Relaxed surfaces of Li3InSn2 (Cmcm)

Miller indices refer to the conventional cell with roughly a = 3.4 Å, b = 10.9 Å, c = 13.9 Å. A slab's termination, or an adsorbate's site, needn't be the most stable one. Unless it was free, the lattice is the bulk crystal's, which may come from another functional.

A (010) slab (4 In, 12 Li and 8 Sn atoms), relaxed in r2SCAN+rVV10:
24
Lattice="3.3581 0 0 0 13.8249 0 0 0 23.3536" pbc="T T F"
Li 0 3.456 7.344
Li 0 8.033 7.308
Li 0 12.704 7.308
In 1.679 10.369 7.859
Sn 1.679 1.169 7.984
Sn 1.679 5.743 7.984
Sn 1.679 8.087 9.823
Sn 1.679 12.651 9.823
In 1.679 3.456 9.918
Li 0 10.369 10.606
Li 0 1.128 10.656
Li 0 5.784 10.656
Li 1.679 3.456 12.747
Li 1.679 8.041 12.697
Li 1.679 12.696 12.697
In 0 10.369 13.435
Sn 0 1.174 13.531
Sn 0 5.738 13.531
Sn 0 8.082 15.369
Sn 0 12.656 15.369
In 0 3.456 15.495
Li 1.679 1.121 16.045
Li 1.679 5.792 16.045
Li 1.679 10.369 16.009

A (110) slab (8 In, 24 Li and 16 Sn atoms), relaxed in r2SCAN+rVV10 with the first 18 atoms held:
48
Lattice="5.7492 0 0 0 13.8249 0 0 0 26.2044" pbc="T T F"
In 3.327 3.456 11.206
Sn 3.443 8.082 11.241
Sn 3.443 12.655 11.241
Sn 5.113 1.17 11.751
Sn 5.113 5.743 11.751
In 5.229 10.369 11.787
Li 2.107 1.121 12.589
Li 2.107 5.791 12.589
Li 2.179 10.369 12.611
Li 5.396 3.456 13.593
Li 5.469 8.034 13.615
Li 5.469 12.704 13.615
In 2.346 3.456 14.418
Sn 2.462 8.082 14.453
Sn 2.462 12.655 14.453
Sn 4.133 1.17 14.963
Sn 4.133 5.743 14.963
In 4.248 10.369 14.998
Li 1.724 3.456 7.691
Li 1.78 8.02 7.734
Li 1.78 12.717 7.734
In 4.468 3.456 8.034
Sn 4.536 8.089 8.235
Sn 4.536 12.648 8.235
Sn 0.412 1.192 8.807
Sn 0.412 5.72 8.807
In 0.508 10.369 8.778
Li 3.196 1.16 9.322
Li 3.196 5.753 9.322
Li 3.237 10.369 9.378
Li 0.629 3.456 10.618
Li 0.713 8.044 10.61
Li 0.713 12.693 10.61
Li 1.114 1.132 15.594
Li 1.114 5.781 15.594
Li 1.197 10.369 15.586
Li 4.338 3.456 16.826
Li 4.379 8.072 16.883
Li 4.379 12.665 16.883
In 1.318 3.456 17.427
Sn 1.414 8.105 17.398
Sn 1.414 12.632 17.398
Sn 3.04 1.177 17.969
Sn 3.04 5.736 17.969
In 3.107 10.369 18.171
Li 0.046 1.107 18.47
Li 0.046 5.805 18.47
Li 0.102 10.369 18.514

A (041) slab (8 In, 24 Li and 16 Sn atoms), relaxed in r2SCAN+rVV10 with the first 20 atoms held:
48
Lattice="3.3581 0 0 1.6791 28.1913 0 0 0 26.2582" pbc="T T F"
Li 1.679 18.219 10.999
Sn 3.358 4.194 11.106
Sn 3.358 11.314 11.471
Li 3.358 25.386 11.596
Li 1.679 13.715 11.818
In 1.679 27.825 11.889
In 3.358 6.801 12.491
Li 3.358 20.911 12.563
Li 1.679 9.24 12.785
Sn 1.679 23.311 12.91
Sn 3.358 2.241 13.275
Li 3.358 16.407 13.382
Li 1.679 4.66 13.695
Sn 1.679 18.826 13.802
Sn 1.679 25.946 14.167
Li 3.358 11.827 14.292
Li 1.679 0.156 14.514
In 1.679 14.265 14.586
In 1.679 21.433 15.188
Li 3.358 7.352 15.259
Li 1.679 19.969 7.293
Sn 3.358 22.3 7.473
Li 1.679 15.38 8.112
Sn 3.358 17.765 8.366
Sn 3.358 24.846 8.629
Li 1.679 10.771 9.006
In 3.358 13.178 9.109
Li 1.679 26.936 9.232
In 3.358 20.384 9.802
Li 1.679 6.279 9.956
Sn 3.358 8.663 10.143
Li 1.679 22.832 10.077
Sn 3.358 15.798 10.587
Li 1.679 1.788 10.785
Li 3.358 23.841 15.378
Sn 1.679 9.754 15.599
Sn 1.679 16.875 16.046
Li 3.358 2.907 16.083
Li 3.358 19.277 16.276
Sn 1.679 5.279 16.477
Li 1.679 26.76 16.832
Sn 1.679 12.402 16.92
Li 3.358 14.766 17.127
In 1.679 0.697 17.475
In 1.679 7.877 17.964
Li 3.358 10.287 18.053
Sn 1.679 3.285 18.709
Li 3.358 5.627 18.956

A (111) slab (8 In, 24 Li and 16 Sn atoms), relaxed in r2SCAN+rVV10 with the first 18 atoms held:
48
Lattice="5.7492 0 0 0.9807 14.1931 0 0 0 27.4608" pbc="T T F"
Li 0.7 6.983 11.356
Li 3.088 13.948 11.92
Sn 5.113 4.446 12.15
Sn 3.443 6.84 12.182
Li 6.449 11.531 12.412
Li 2.107 4.303 12.977
In 5.229 8.944 13.231
Sn 3.443 11.295 13.217
Li 5.396 1.802 13.427
Li 2.179 8.757 14.034
In 2.346 1.615 14.23
Sn 5.113 13.458 14.244
Li 5.469 6.256 14.484
Li 2.107 13.221 15.048
Sn 4.133 3.719 15.278
Sn 2.462 6.113 15.311
Li 5.469 10.804 15.541
Li 1.126 3.577 16.105
Li 1.713 2.934 7.828
Sn 0.396 0.453 8.162
In 4.468 2.759 8.175
Li 3.212 0.045 8.465
Li 1.611 7.532 8.563
Sn 4.354 7.44 9.216
Li 1.619 12.047 9.185
Sn 6.032 5.006 9.252
Li 3.102 4.884 9.782
In 6.084 9.598 10.166
Sn 4.309 11.893 10.281
Li 0.667 2.417 10.519
Li 3.053 9.42 10.892
Sn 6.099 14.152 10.899
In 3.338 2.266 11.161
In 4.237 8.293 16.3
Li 4.523 1.139 16.568
Sn 2.457 10.601 16.561
Li 1.159 8.142 16.942
Sn 4.247 12.86 17.18
In 1.491 0.961 17.295
Li 4.473 5.675 17.679
Sn 3.221 3.119 18.244
Sn 1.544 5.553 18.209
Li 1.188 12.705 18.275
Li 0.215 3.027 18.898
Li 4.363 10.514 18.996
In 3.108 7.8 19.285
Sn 1.43 10.106 19.298
Li 5.862 7.625 19.633
